Relaxed surfaces of Sr7Cu44As23 (Fm-3m)

Miller indices refer to the conventional cell with roughly a = 16.7 Å. A slab's termination, or an adsorbate's site, needn't be the most stable one. Unless it was free, the lattice is the bulk crystal's, which may come from another functional.

A (111) slab (23 As, 44 Cu and 7 Sr atoms), relaxed in RPBE with the first 24 atoms held:
74
Lattice="12.0377 0 0 -6.0188 10.4249 0 0 0 24.4518" pbc="T T F"
Cu 6.019 0.945 10.676
Cu 3.828 4.74 10.676
Cu 8.21 4.74 10.676
As 6.019 3.475 10.978
Sr 3.042 1.756 11.823
Sr 8.996 1.756 11.823
Cu -1.308 4.567 11.755
Cu 1.308 4.567 11.755
As 0 6.95 11.796
Sr 6.019 6.912 11.823
Cu -2.717 7.008 11.755
Cu 2.717 7.008 11.755
Cu -1.409 9.274 11.755
Cu 1.409 9.274 11.755
Cu 0 0 11.966
As 0 2.396 12.728
As -3.944 9.227 12.728
As 3.944 9.227 12.728
As 6.019 0.387 13.161
As 3.344 5.019 13.161
As 8.693 5.019 13.161
Cu -1.308 6.195 14.056
Cu 1.308 6.195 14.056
Cu 0 8.46 14.056
As 0 6.95 7.637
Cu -2.05 5.767 8.184
Cu 2.05 5.767 8.184
Cu 0 9.317 8.184
Cu 2.068 1.194 8.937
Cu 9.97 1.194 8.937
Cu 6.019 8.037 8.937
As -2.076 3.601 9.22
As 2.076 3.601 9.22
As -3.938 6.827 9.22
As 3.938 6.827 9.22
As -1.862 10.422 9.22
As 1.862 10.422 9.22
Cu 4.384 2.531 9.33
Cu 7.654 2.531 9.33
Cu 6.019 5.363 9.33
As 0 0 9.407
Cu 0 5.297 9.63
Cu -1.431 7.776 9.63
Cu 1.431 7.776 9.63
Cu 0 2.582 10.199
Cu -3.783 9.134 10.199
Cu 3.783 9.134 10.199
Sr 6.019 3.475 14.181
Cu -1.55 3.569 14.241
Cu 1.55 3.569 14.241
Cu -3.704 7.298 14.241
Cu 3.704 7.298 14.241
Cu -2.153 9.983 14.241
Cu 2.153 9.983 14.241
Cu 1.315 0.759 14.307
Cu 10.723 0.759 14.307
Cu 6.019 8.907 14.307
As 3.478 2.008 15.599
As 8.56 2.008 15.599
As 6.019 6.409 15.599
As 0 4.444 16.154
Cu 0 6.95 16.201
As -2.17 8.203 16.154
As 2.17 8.203 16.154
Cu -1.242 2.255 16.46
Cu 1.242 2.255 16.46
Cu -4.687 8.222 16.46
Cu 4.687 8.222 16.46
Cu -3.445 10.373 16.46
Cu 3.445 10.373 16.46
As 0 0 16.626
Sr 6.019 0.083 16.563
Sr 3.081 5.171 16.563
Sr 8.956 5.171 16.563

A (111) slab (23 As, 44 Cu and 7 Sr atoms), relaxed in RPBE with the first 38 atoms held:
74
Lattice="12.0377 0 0 -6.0188 10.4249 0 0 0 24.4518" pbc="T T F"
As 0 6.95 6.387
Cu -2.05 5.767 6.934
Cu 2.05 5.767 6.934
Cu 0 9.317 6.934
Cu 2.068 1.194 7.687
Cu 9.97 1.194 7.687
Cu 6.019 8.037 7.687
As -2.076 3.601 7.97
As 2.076 3.601 7.97
As -3.938 6.827 7.97
As 3.938 6.827 7.97
As -1.862 10.422 7.97
As 1.862 10.422 7.97
Cu 4.384 2.531 8.08
Cu 7.654 2.531 8.08
Cu 6.019 5.363 8.08
As 0 0 8.157
Cu 0 5.297 8.38
Cu -1.431 7.776 8.38
Cu 1.431 7.776 8.38
Cu 0 2.582 8.949
Cu -3.783 9.134 8.949
Cu 3.783 9.134 8.949
Cu 6.019 0.945 9.426
Cu 3.828 4.74 9.426
Cu 8.21 4.74 9.426
As 6.019 3.475 9.728
Cu -1.308 4.567 10.505
Cu 1.308 4.567 10.505
As 0 6.95 10.546
Cu -2.717 7.008 10.505
Cu 2.717 7.008 10.505
Cu -1.409 9.274 10.505
Cu 1.409 9.274 10.505
Sr 3.042 1.756 10.573
Sr 8.996 1.756 10.573
Sr 6.019 6.912 10.573
Cu 0 0 10.716
As 0 2.379 11.489
As -3.959 9.235 11.489
As 3.959 9.235 11.489
As 6.019 0.377 11.977
As 3.335 5.024 11.977
As 8.702 5.024 11.977
Cu -1.284 6.209 12.696
Cu 1.284 6.209 12.696
Cu 0 8.432 12.696
Sr 6.019 3.475 12.946
Cu -1.495 3.59 13.012
Cu 1.495 3.59 13.012
Cu -3.657 7.335 13.012
Cu 3.657 7.335 13.012
Cu -2.162 9.924 13.012
Cu 2.162 9.924 13.012
Cu 1.321 0.763 13.078
Cu 10.717 0.763 13.078
Cu 6.019 8.9 13.078
As 3.466 2.001 14.353
As 8.572 2.001 14.353
As 6.019 6.423 14.353
Cu 0 6.95 14.881
As 0 4.432 14.962
As -2.181 8.209 14.962
As 2.181 8.209 14.962
Cu -1.244 2.257 15.237
Cu 1.244 2.257 15.237
Cu -4.686 8.219 15.237
Cu 4.686 8.219 15.237
Cu -3.442 10.374 15.237
Cu 3.442 10.374 15.237
Sr 6.019 0.071 15.322
Sr 3.071 5.177 15.322
Sr 8.967 5.177 15.322
As 0 0 15.382

A (111) slab (23 As, 44 Cu and 7 Sr atoms), relaxed in RPBE with the first 36 atoms held:
74
Lattice="12.0377 0 0 -6.0188 10.4249 0 0 0 24.4518" pbc="T T F"
As 0 0 6.575
Sr 6.019 0.083 6.639
Sr 3.081 5.171 6.639
Sr 8.956 5.171 6.639
Cu -1.242 2.255 6.742
Cu 1.242 2.255 6.742
Cu -4.687 8.222 6.742
Cu 4.687 8.222 6.742
Cu -3.445 10.373 6.742
Cu 3.445 10.373 6.742
As 0 4.444 7.048
Cu 0 6.95 7.001
As -2.17 8.203 7.048
As 2.17 8.203 7.048
As 3.478 2.008 7.603
As 8.56 2.008 7.603
As 6.019 6.409 7.603
Cu 1.315 0.759 8.894
Cu 10.723 0.759 8.894
Cu 6.019 8.907 8.894
Sr 6.019 3.475 9.021
Cu -1.55 3.569 8.961
Cu 1.55 3.569 8.961
Cu -3.704 7.298 8.961
Cu 3.704 7.298 8.961
Cu -2.153 9.983 8.961
Cu 2.153 9.983 8.961
Cu -1.308 6.195 9.146
Cu 1.308 6.195 9.146
Cu 0 8.46 9.146
As 6.019 0.387 10.04
As 3.344 5.019 10.04
As 8.693 5.019 10.04
As 0 2.396 10.474
As -3.944 9.227 10.474
As 3.944 9.227 10.474
Sr 3.091 1.785 11.182
Sr 8.947 1.785 11.182
Sr 6.019 6.856 11.182
As 0 6.95 11.361
Cu -1.332 4.574 11.529
Cu 1.332 4.574 11.529
Cu -2.723 6.985 11.529
Cu 2.723 6.985 11.529
Cu -1.392 9.291 11.529
Cu 1.392 9.291 11.529
Cu 0 0 11.679
As 6.019 3.475 12.489
Cu 6.019 0.858 12.68
Cu 3.752 4.784 12.68
Cu 8.285 4.784 12.68
Cu 0 2.486 12.94
Cu -3.866 9.182 12.94
Cu 3.866 9.182 12.94
Cu 0 5.296 13.607
Cu -1.432 7.777 13.607
Cu 1.432 7.777 13.607
Cu 4.271 2.466 13.854
Cu 7.767 2.466 13.854
Cu 6.019 5.493 13.854
As -2.003 3.57 13.975
As 2.003 3.57 13.975
As -3.929 6.905 13.975
As 3.929 6.905 13.975
As -1.926 10.375 13.975
As 1.926 10.375 13.975
As 0 0 14.249
Cu 2.055 1.186 14.182
Cu 9.983 1.186 14.182
Cu 6.019 8.052 14.182
Cu -2.075 5.752 14.968
Cu 2.075 5.752 14.968
Cu 0 9.346 14.968
As 0 6.95 15.568

A (111) slab with O added as an adsorbate (23 As, 44 Cu, 1 O and 7 Sr atoms), relaxed in RPBE with the first 38 atoms held:
75
Lattice="12.0377 0 0 -6.0188 10.4249 0 0 0 24.4518" pbc="T T F"
As 0 6.95 6.387
Cu -2.05 5.767 6.934
Cu 2.05 5.767 6.934
Cu 0 9.317 6.934
Cu 2.068 1.194 7.687
Cu 9.97 1.194 7.687
Cu 6.019 8.037 7.687
As -2.076 3.601 7.97
As 2.076 3.601 7.97
As -3.938 6.827 7.97
As 3.938 6.827 7.97
As -1.862 10.422 7.97
As 1.862 10.422 7.97
Cu 4.384 2.531 8.08
Cu 7.654 2.531 8.08
Cu 6.019 5.363 8.08
As 0 0 8.157
Cu 0 5.297 8.38
Cu -1.431 7.776 8.38
Cu 1.431 7.776 8.38
Cu 0 2.582 8.949
Cu -3.783 9.134 8.949
Cu 3.783 9.134 8.949
Cu 6.019 0.945 9.426
Cu 3.828 4.74 9.426
Cu 8.21 4.74 9.426
As 6.019 3.475 9.728
Cu -1.308 4.567 10.505
Cu 1.308 4.567 10.505
As 0 6.95 10.546
Cu -2.717 7.008 10.505
Cu 2.717 7.008 10.505
Cu -1.409 9.274 10.505
Cu 1.409 9.274 10.505
Sr 3.042 1.756 10.573
Sr 8.996 1.756 10.573
Sr 6.019 6.912 10.573
Cu 0 0 10.716
As -0.014 2.38 11.493
As -3.956 9.234 11.49
As 3.95 9.247 11.493
As 5.988 0.373 11.973
As 3.306 5.041 11.992
As 8.69 5.053 11.973
Cu -1.283 6.203 12.722
Cu 1.26 6.223 12.702
Cu 0.005 8.435 12.722
Cu 11.02 0.587 13.041
Sr 5.959 3.509 12.962
Cu -1.494 3.609 13.011
Cu 1.438 3.621 13.031
Cu 3.602 7.369 13.031
Cu 2.147 9.914 13.011
Cu 1.498 0.774 13.078
Cu -3.569 7.373 13.06
Cu 6.098 8.741 13.078
Cu -2.151 9.829 13.06
As 8.732 1.909 14.038
As 3.392 2.026 14.315
As 5.96 6.475 14.315
O 7.215 2.784 14.926
Cu -0.039 6.973 14.909
As -0.063 4.446 14.994
As 2.137 8.256 14.994
As -2.192 8.216 15.06
Cu -1.229 2.226 15.202
Cu 3.477 10.376 15.202
Sr 6.103 0.439 15.276
Cu 1.224 2.269 15.263
Sr 8.69 4.92 15.276
Sr 3 5.218 15.325
Cu -4.666 8.188 15.286
Cu 4.666 8.23 15.263
Cu -3.405 10.372 15.286
As 12.035 0.001 15.383

A (111) slab (23 As, 44 Cu and 7 Sr atoms), relaxed in RPBE with the first 38 atoms held:
74
Lattice="12.0377 0 0 -6.0188 10.4249 0 0 0 24.4518" pbc="T T F"
As 0 6.95 6.387
Cu -2.05 5.767 6.934
Cu 2.05 5.767 6.934
Cu 0 9.317 6.934
Cu 2.068 1.194 7.687
Cu 9.97 1.194 7.687
Cu 6.019 8.037 7.687
As -2.076 3.601 7.97
As 2.076 3.601 7.97
As -3.938 6.827 7.97
As 3.938 6.827 7.97
As -1.862 10.422 7.97
As 1.862 10.422 7.97
Cu 4.384 2.531 8.08
Cu 7.654 2.531 8.08
Cu 6.019 5.363 8.08
As 0 0 8.157
Cu 0 5.297 8.38
Cu -1.431 7.776 8.38
Cu 1.431 7.776 8.38
Cu 0 2.582 8.949
Cu -3.783 9.134 8.949
Cu 3.783 9.134 8.949
Cu 6.019 0.945 9.426
Cu 3.828 4.74 9.426
Cu 8.21 4.74 9.426
As 6.019 3.475 9.728
Cu -1.308 4.567 10.505
Cu 1.308 4.567 10.505
As 0 6.95 10.546
Cu -2.717 7.008 10.505
Cu 2.717 7.008 10.505
Cu -1.409 9.274 10.505
Cu 1.409 9.274 10.505
Sr 3.042 1.756 10.573
Sr 8.996 1.756 10.573
Sr 6.019 6.912 10.573
Cu 0 0 10.716
As 0.034 2.385 11.512
As -3.97 9.204 11.513
As 3.938 9.26 11.512
As 6.067 0.305 12.005
As 3.248 5.019 12.005
As 8.741 5.104 12.005
Cu -0.96 5.822 12.799
Cu 1.46 6.683 12.801
Cu -0.492 8.348 12.795
Sr 6.019 3.478 12.928
Cu -1.696 3.391 13.003
Cu 1.055 4.076 12.995
Cu 3.934 7.259 13.004
Cu -3.009 7.478 12.995
Cu 1.964 9.304 12.995
Cu -2.234 10.197 13.006
Cu 1.323 0.713 13.052
Cu 10.762 0.79 13.051
Cu 5.974 8.925 13.053
As 3.55 1.963 14.411
As 8.562 2.095 14.414
As 5.942 6.366 14.421
Cu 1.252 2.336 15.029
Cu -0.002 6.952 14.978
Cu -4.624 8.173 15.031
Cu 3.371 10.343 15.028
As -0.074 4.433 15.158
As 2.216 8.147 15.158
As -2.146 8.274 15.163
As 0 -0.001 15.337
Sr 6.068 0.102 15.31
Cu -1.246 2.207 15.286
Sr 3.072 5.12 15.312
Sr 8.914 5.205 15.31
Cu 4.729 8.242 15.288
Cu -3.485 10.402 15.288

A (111) slab with O2H added as an adsorbate (23 As, 44 Cu, 1 H, 2 O and 7 Sr atoms), relaxed in RPBE with the first 38 atoms held:
77
Lattice="12.0377 0 0 -6.0188 10.4249 0 0 0 24.4518" pbc="T T F"
As 0 6.95 6.387
Cu -2.05 5.767 6.934
Cu 2.05 5.767 6.934
Cu 0 9.317 6.934
Cu 2.068 1.194 7.687
Cu 9.97 1.194 7.687
Cu 6.019 8.037 7.687
As -2.076 3.601 7.97
As 2.076 3.601 7.97
As -3.938 6.827 7.97
As 3.938 6.827 7.97
As -1.862 10.422 7.97
As 1.862 10.422 7.97
Cu 4.384 2.531 8.08
Cu 7.654 2.531 8.08
Cu 6.019 5.363 8.08
As 0 0 8.157
Cu 0 5.297 8.38
Cu -1.431 7.776 8.38
Cu 1.431 7.776 8.38
Cu 0 2.582 8.949
Cu -3.783 9.134 8.949
Cu 3.783 9.134 8.949
Cu 6.019 0.945 9.426
Cu 3.828 4.74 9.426
Cu 8.21 4.74 9.426
As 6.019 3.475 9.728
Cu -1.308 4.567 10.505
Cu 1.308 4.567 10.505
As 0 6.95 10.546
Cu -2.717 7.008 10.505
Cu 2.717 7.008 10.505
Cu -1.409 9.274 10.505
Cu 1.409 9.274 10.505
Sr 3.042 1.756 10.573
Sr 8.996 1.756 10.573
Sr 6.019 6.912 10.573
Cu 0 0 10.716
As 0.078 2.401 11.543
As -3.942 9.211 11.5
As 3.901 9.243 11.481
As 6.062 0.284 12.007
As 3.269 5.032 11.99
As 8.766 5.09 12.011
Cu -0.965 5.819 12.844
Cu 1.427 6.663 12.782
Cu -0.519 8.341 12.84
Sr 6.074 3.443 12.877
Cu 1.108 0.627 13.039
Cu 10.594 0.758 13.027
Cu -1.631 3.424 13.047
Cu -3.055 7.427 13.028
Cu 5.916 8.871 12.974
Cu 1.948 9.28 13.041
Cu -2.259 10.168 13.019
Cu 1.161 4.092 13.072
Cu 3.821 7.243 13.068
As 6.107 6.541 13.996
As 3.355 2.041 14.093
As 8.659 1.986 14.228
O 5.019 2.67 14.977
Cu 0.029 6.962 14.978
Cu -4.581 8.282 14.978
Cu 1.23 2.417 15.119
As -0.179 4.437 15.109
As 2.317 8.014 15.147
As -2.107 8.352 15.136
Cu 3.337 10.258 15.077
Cu 2.523 0.082 15.232
Cu 4.804 8.214 15.244
Sr 6.021 0.381 15.258
Cu -1.251 2.166 15.297
As 0.023 0.015 15.353
Sr 8.705 5.174 15.563
Sr 4.577 4.779 16.086
O 6.776 4.692 17.056
H 6.971 4.215 17.878

A (111) slab with O2H added as an adsorbate (23 As, 44 Cu, 1 H, 2 O and 7 Sr atoms), relaxed in RPBE with the first 38 atoms held:
77
Lattice="12.0377 0 0 -6.0188 10.4249 0 0 0 24.4518" pbc="T T F"
As 0 6.95 6.387
Cu -2.05 5.767 6.934
Cu 2.05 5.767 6.934
Cu 0 9.317 6.934
Cu 2.068 1.194 7.687
Cu 9.97 1.194 7.687
Cu 6.019 8.037 7.687
As -2.076 3.601 7.97
As 2.076 3.601 7.97
As -3.938 6.827 7.97
As 3.938 6.827 7.97
As -1.862 10.422 7.97
As 1.862 10.422 7.97
Cu 4.384 2.531 8.08
Cu 7.654 2.531 8.08
Cu 6.019 5.363 8.08
As 0 0 8.157
Cu 0 5.297 8.38
Cu -1.431 7.776 8.38
Cu 1.431 7.776 8.38
Cu 0 2.582 8.949
Cu -3.783 9.134 8.949
Cu 3.783 9.134 8.949
Cu 6.019 0.945 9.426
Cu 3.828 4.74 9.426
Cu 8.21 4.74 9.426
As 6.019 3.475 9.728
Cu -1.308 4.567 10.505
Cu 1.308 4.567 10.505
As 0 6.95 10.546
Cu -2.717 7.008 10.505
Cu 2.717 7.008 10.505
Cu -1.409 9.274 10.505
Cu 1.409 9.274 10.505
Sr 3.042 1.756 10.573
Sr 8.996 1.756 10.573
Sr 6.019 6.912 10.573
Cu 0 0 10.716
As -0.014 2.43 11.507
As -3.945 9.246 11.529
As 3.989 9.217 11.495
As 5.951 0.292 12.009
As 8.694 5.035 11.962
As 3.314 5.124 11.99
Cu 0.966 5.791 12.794
Cu -1.471 6.497 12.773
Cu 0.456 8.294 12.751
Sr 5.977 3.529 12.943
Cu 2.222 10.115 12.941
Cu 1.275 0.795 13.029
Cu 1.762 3.391 12.978
Cu 3.036 7.492 12.985
Cu -1.961 9.188 12.987
Cu 10.728 0.89 13.137
Cu -1.546 3.679 13.057
Cu -3.922 7.251 13.087
Cu 6.019 8.989 13.073
As 8.569 1.942 14.08
As 3.454 2.133 14.467
As 6.079 6.382 14.46
As 0.039 4.475 14.825
Cu -0.051 6.99 14.94
Cu -3.387 10.371 15.026
Cu 4.603 8.17 15.051
As 2.116 8.297 15.129
Cu 1.16 2.235 15.231
As -2.263 8.178 15.183
Cu 3.433 10.389 15.212
Sr 5.955 0.144 15.27
Sr 3.063 5.228 15.328
Cu -4.776 8.289 15.309
As 11.991 0.041 15.363
Cu 10.646 2.326 15.434
Sr 8.957 5.103 15.697
O 9.461 3.125 16.967
H -1.097 4.088 17.836
O -2.059 4.25 17.872

A (111) slab (23 As, 44 Cu and 7 Sr atoms), relaxed in RPBE with the first 47 atoms held:
74
Lattice="12.0377 0 0 -6.0188 10.4249 0 0 0 24.4518" pbc="T T F"
As 0 0 6.575
Sr 6.019 0.083 6.639
Sr 3.081 5.171 6.639
Sr 8.956 5.171 6.639
Cu -1.242 2.255 6.742
Cu 1.242 2.255 6.742
Cu -4.687 8.222 6.742
Cu 4.687 8.222 6.742
Cu -3.445 10.373 6.742
Cu 3.445 10.373 6.742
As 0 4.444 7.048
Cu 0 6.95 7.001
As -2.17 8.203 7.048
As 2.17 8.203 7.048
As 3.478 2.008 7.603
As 8.56 2.008 7.603
As 6.019 6.409 7.603
Cu 1.315 0.759 8.894
Cu 10.723 0.759 8.894
Cu 6.019 8.907 8.894
Sr 6.019 3.475 9.021
Cu -1.55 3.569 8.961
Cu 1.55 3.569 8.961
Cu -3.704 7.298 8.961
Cu 3.704 7.298 8.961
Cu -2.153 9.983 8.961
Cu 2.153 9.983 8.961
Cu -1.308 6.195 9.146
Cu 1.308 6.195 9.146
Cu 0 8.46 9.146
As 6.019 0.387 10.04
As 3.344 5.019 10.04
As 8.693 5.019 10.04
As 0 2.396 10.474
As -3.944 9.227 10.474
As 3.944 9.227 10.474
Cu 0 0 11.236
Sr 3.042 1.756 11.379
Sr 8.996 1.756 11.379
Cu -1.308 4.567 11.447
Cu 1.308 4.567 11.447
As 0 6.95 11.406
Sr 6.019 6.912 11.379
Cu -2.717 7.008 11.447
Cu 2.717 7.008 11.447
Cu -1.409 9.274 11.447
Cu 1.409 9.274 11.447
As 6.019 3.475 12.55
Cu 6.019 0.832 12.707
Cu 3.73 4.797 12.707
Cu 8.308 4.797 12.707
Cu 0 2.575 12.973
Cu -3.788 9.137 12.973
Cu 3.788 9.137 12.973
Cu 0 5.298 13.57
Cu -1.431 7.776 13.57
Cu 1.431 7.776 13.57
As 0 0 13.82
Cu 4.3 2.483 13.967
Cu 7.737 2.483 13.967
As -2.016 3.572 14.041
As 2.016 3.572 14.041
Cu 6.019 5.459 13.967
As -3.934 6.893 14.041
As 3.934 6.893 14.041
As -1.918 10.386 14.041
As 1.918 10.386 14.041
Cu 2.043 1.179 14.3
Cu 9.995 1.179 14.3
Cu 6.019 8.066 14.3
Cu -2.056 5.763 14.996
Cu 2.056 5.763 14.996
Cu 0 9.324 14.996
As 0 6.95 15.564

A (111) slab with H added as an adsorbate (23 As, 44 Cu, 1 H and 7 Sr atoms), relaxed in RPBE with the first 44 atoms held:
75
Lattice="12.0377 0 0 -6.0188 10.4249 0 0 0 24.4518" pbc="T T F"
As 0 6.95 6.387
Cu -2.05 5.767 6.934
Cu 2.05 5.767 6.934
Cu 0 9.317 6.934
Cu 2.068 1.194 7.687
Cu 9.97 1.194 7.687
Cu 6.019 8.037 7.687
As -2.076 3.601 7.97
As 2.076 3.601 7.97
As -3.938 6.827 7.97
As 3.938 6.827 7.97
As -1.862 10.422 7.97
As 1.862 10.422 7.97
Cu 4.384 2.531 8.08
Cu 7.654 2.531 8.08
Cu 6.019 5.363 8.08
As 0 0 8.157
Cu 0 5.297 8.38
Cu -1.431 7.776 8.38
Cu 1.431 7.776 8.38
Cu 0 2.582 8.949
Cu -3.783 9.134 8.949
Cu 3.783 9.134 8.949
Cu 6.019 0.945 9.426
Cu 3.828 4.74 9.426
Cu 8.21 4.74 9.426
As 6.019 3.475 9.728
Cu -1.308 4.567 10.505
Cu 1.308 4.567 10.505
As 0 6.95 10.546
Cu -2.717 7.008 10.505
Cu 2.717 7.008 10.505
Cu -1.409 9.274 10.505
Cu 1.409 9.274 10.505
Sr 3.042 1.756 10.573
Sr 8.996 1.756 10.573
Sr 6.019 6.912 10.573
Cu 0 0 10.716
As 0 2.396 11.478
As -3.944 9.227 11.478
As 3.944 9.227 11.478
As 6.019 0.387 11.911
As 3.344 5.019 11.911
As 8.693 5.019 11.911
Cu 1.27 6.208 12.639
Cu -1.347 6.26 12.715
Cu -0.073 8.46 12.715
Sr 6.019 3.475 12.939
Cu 10.705 0.769 13.041
Cu 1.462 3.611 13.005
Cu -1.454 3.652 12.998
Cu -3.834 7.288 13.034
Cu 3.606 7.356 13.004
Cu 2.131 9.863 12.999
Cu -2.21 10.1 13.034
Cu 1.328 0.743 13.099
Cu 6.04 8.904 13.101
As 8.575 1.998 14.29
As 3.498 1.916 14.424
As 6.11 6.434 14.43
As -1.936 8.068 14.562
Cu 0.166 6.854 14.88
As 0.034 4.398 15.002
As 2.225 8.197 15.006
Cu 1.24 2.244 15.229
Cu -1.272 2.296 15.216
Sr 3.127 5.146 15.249
Cu 4.695 8.227 15.225
Cu 3.395 10.378 15.219
Sr 6.027 0.018 15.327
As 11.929 0.062 15.274
Sr 9.018 5.195 15.327
Cu -4.679 8.229 15.411
Cu -3.453 10.365 15.41
H -3.771 9.127 16.454

A (111) slab with H added as an adsorbate (23 As, 44 Cu, 1 H and 7 Sr atoms), relaxed in RPBE with the first 47 atoms held:
75
Lattice="12.0377 0 0 -6.0188 10.4249 0 0 0 24.4518" pbc="T T F"
As 0 0 6.575
Sr 6.019 0.083 6.639
Sr 3.081 5.171 6.639
Sr 8.956 5.171 6.639
Cu -1.242 2.255 6.742
Cu 1.242 2.255 6.742
Cu -4.687 8.222 6.742
Cu 4.687 8.222 6.742
Cu -3.445 10.373 6.742
Cu 3.445 10.373 6.742
As 0 4.444 7.048
Cu 0 6.95 7.001
As -2.17 8.203 7.048
As 2.17 8.203 7.048
As 3.478 2.008 7.603
As 8.56 2.008 7.603
As 6.019 6.409 7.603
Cu 1.315 0.759 8.894
Cu 10.723 0.759 8.894
Cu 6.019 8.907 8.894
Sr 6.019 3.475 9.021
Cu -1.55 3.569 8.961
Cu 1.55 3.569 8.961
Cu -3.704 7.298 8.961
Cu 3.704 7.298 8.961
Cu -2.153 9.983 8.961
Cu 2.153 9.983 8.961
Cu -1.308 6.195 9.146
Cu 1.308 6.195 9.146
Cu 0 8.46 9.146
As 6.019 0.387 10.04
As 3.344 5.019 10.04
As 8.693 5.019 10.04
As 0 2.396 10.474
As -3.944 9.227 10.474
As 3.944 9.227 10.474
Cu 0 0 11.236
Sr 3.042 1.756 11.379
Sr 8.996 1.756 11.379
Cu -1.308 4.567 11.447
Cu 1.308 4.567 11.447
As 0 6.95 11.406
Sr 6.019 6.912 11.379
Cu -2.717 7.008 11.447
Cu 2.717 7.008 11.447
Cu -1.409 9.274 11.447
Cu 1.409 9.274 11.447
As 6.028 3.48 12.524
Cu 6.027 0.865 12.666
Cu 3.763 4.787 12.666
Cu 8.324 4.806 12.681
Cu 0 2.592 12.971
Cu -3.774 9.129 12.971
Cu 3.904 9.204 12.976
Cu -0.034 5.356 13.556
Cu -1.398 7.718 13.556
Cu 1.632 7.892 13.558
As 0.022 0.013 13.862
Cu 4.309 2.488 13.951
Cu 7.744 2.502 13.957
As 2.025 3.594 14.006
Cu 6.038 5.456 13.957
As 3.922 6.885 14.036
As -1.894 10.382 14.006
As 1.905 10.379 14.036
As -2.016 3.575 14.051
As -3.931 6.891 14.051
Cu 2.068 1.194 14.306
Cu 9.991 1.184 14.291
Cu 6.021 8.061 14.291
Cu 2.029 5.768 15.019
Cu -0.009 9.299 15.019
Cu -2.121 5.726 15.102
As 0.006 6.954 15.621
H -1.261 6.222 16.485

A (111) slab with H added as an adsorbate (23 As, 44 Cu, 1 H and 7 Sr atoms), relaxed in RPBE with the first 47 atoms held:
75
Lattice="12.0377 0 0 -6.0188 10.4249 0 0 0 24.4518" pbc="T T F"
As 0 0 6.575
Sr 6.019 0.083 6.639
Sr 3.081 5.171 6.639
Sr 8.956 5.171 6.639
Cu -1.242 2.255 6.742
Cu 1.242 2.255 6.742
Cu -4.687 8.222 6.742
Cu 4.687 8.222 6.742
Cu -3.445 10.373 6.742
Cu 3.445 10.373 6.742
As 0 4.444 7.048
Cu 0 6.95 7.001
As -2.17 8.203 7.048
As 2.17 8.203 7.048
As 3.478 2.008 7.603
As 8.56 2.008 7.603
As 6.019 6.409 7.603
Cu 1.315 0.759 8.894
Cu 10.723 0.759 8.894
Cu 6.019 8.907 8.894
Sr 6.019 3.475 9.021
Cu -1.55 3.569 8.961
Cu 1.55 3.569 8.961
Cu -3.704 7.298 8.961
Cu 3.704 7.298 8.961
Cu -2.153 9.983 8.961
Cu 2.153 9.983 8.961
Cu -1.308 6.195 9.146
Cu 1.308 6.195 9.146
Cu 0 8.46 9.146
As 6.019 0.387 10.04
As 3.344 5.019 10.04
As 8.693 5.019 10.04
As 0 2.396 10.474
As -3.944 9.227 10.474
As 3.944 9.227 10.474
Cu 0 0 11.236
Sr 3.042 1.756 11.379
Sr 8.996 1.756 11.379
Cu -1.308 4.567 11.447
Cu 1.308 4.567 11.447
As 0 6.95 11.406
Sr 6.019 6.912 11.379
Cu -2.717 7.008 11.447
Cu 2.717 7.008 11.447
Cu -1.409 9.274 11.447
Cu 1.409 9.274 11.447
As 6.019 3.475 12.127
Cu 6.019 0.92 12.568
Cu 3.806 4.753 12.568
Cu 8.232 4.753 12.568
Cu 0 2.563 13.009
Cu -3.799 9.143 13.009
Cu 3.799 9.143 13.009
Cu 0 5.211 13.616
Cu -1.506 7.819 13.616
Cu 1.506 7.819 13.616
As 0 0 13.777
As 4.153 0.034 13.969
As 7.885 0.034 13.969
As 2.106 3.579 13.969
As 9.931 3.579 13.969
As 3.972 6.811 13.969
As 8.066 6.811 13.969
Cu 4.644 2.681 14.105
Cu 7.394 2.681 14.105
Cu 6.019 5.062 14.105
Cu 2.075 1.198 14.284
Cu 9.963 1.198 14.284
Cu 6.019 8.03 14.284
Cu -2.063 5.759 14.978
Cu 2.063 5.759 14.978
Cu 0 9.333 14.978
H 6.019 3.475 15.065
As 0 6.95 15.517

A (111) slab (23 As, 44 Cu and 7 Sr atoms), relaxed in RPBE with the first 44 atoms held:
74
Lattice="12.0377 0 0 -6.0188 10.4249 0 0 0 24.4518" pbc="T T F"
As 0 6.95 6.387
Cu -2.05 5.767 6.934
Cu 2.05 5.767 6.934
Cu 0 9.317 6.934
Cu 2.068 1.194 7.687
Cu 9.97 1.194 7.687
Cu 6.019 8.037 7.687
As -2.076 3.601 7.97
As 2.076 3.601 7.97
As -3.938 6.827 7.97
As 3.938 6.827 7.97
As -1.862 10.422 7.97
As 1.862 10.422 7.97
Cu 4.384 2.531 8.08
Cu 7.654 2.531 8.08
Cu 6.019 5.363 8.08
As 0 0 8.157
Cu 0 5.297 8.38
Cu -1.431 7.776 8.38
Cu 1.431 7.776 8.38
Cu 0 2.582 8.949
Cu -3.783 9.134 8.949
Cu 3.783 9.134 8.949
Cu 6.019 0.945 9.426
Cu 3.828 4.74 9.426
Cu 8.21 4.74 9.426
As 6.019 3.475 9.728
Cu -1.308 4.567 10.505
Cu 1.308 4.567 10.505
As 0 6.95 10.546
Cu -2.717 7.008 10.505
Cu 2.717 7.008 10.505
Cu -1.409 9.274 10.505
Cu 1.409 9.274 10.505
Sr 3.042 1.756 10.573
Sr 8.996 1.756 10.573
Sr 6.019 6.912 10.573
Cu 0 0 10.716
As 0 2.396 11.478
As -3.944 9.227 11.478
As 3.944 9.227 11.478
As 6.019 0.387 11.911
As 3.344 5.019 11.911
As 8.693 5.019 11.911
Cu -1.271 6.171 12.688
Cu 1.307 6.243 12.686
Cu -0.044 8.44 12.689
Sr 6.019 3.473 12.933
Cu -1.537 3.566 13
Cu 1.493 3.615 12.994
Cu -3.651 7.318 12.992
Cu 3.698 7.313 12.999
Cu 2.14 9.916 12.993
Cu -2.167 9.982 12.998
Cu 1.315 0.762 13.06
Cu 10.718 0.761 13.055
Cu 6.019 8.906 13.057
As 3.473 1.999 14.331
As 8.57 2.008 14.333
As 6.015 6.418 14.331
As -0.007 4.434 14.933
Cu -0.002 6.951 14.866
As -2.174 8.214 14.922
As 2.183 8.201 14.93
Cu -1.244 2.249 15.224
Cu 1.245 2.263 15.205
Cu -4.682 8.219 15.205
Cu 4.693 8.222 15.223
Cu -3.447 10.379 15.228
Cu 3.439 10.372 15.204
Sr 6.021 0.068 15.297
Sr 3.073 5.171 15.293
Sr 8.967 5.182 15.295
As 0.002 -0.001 15.366
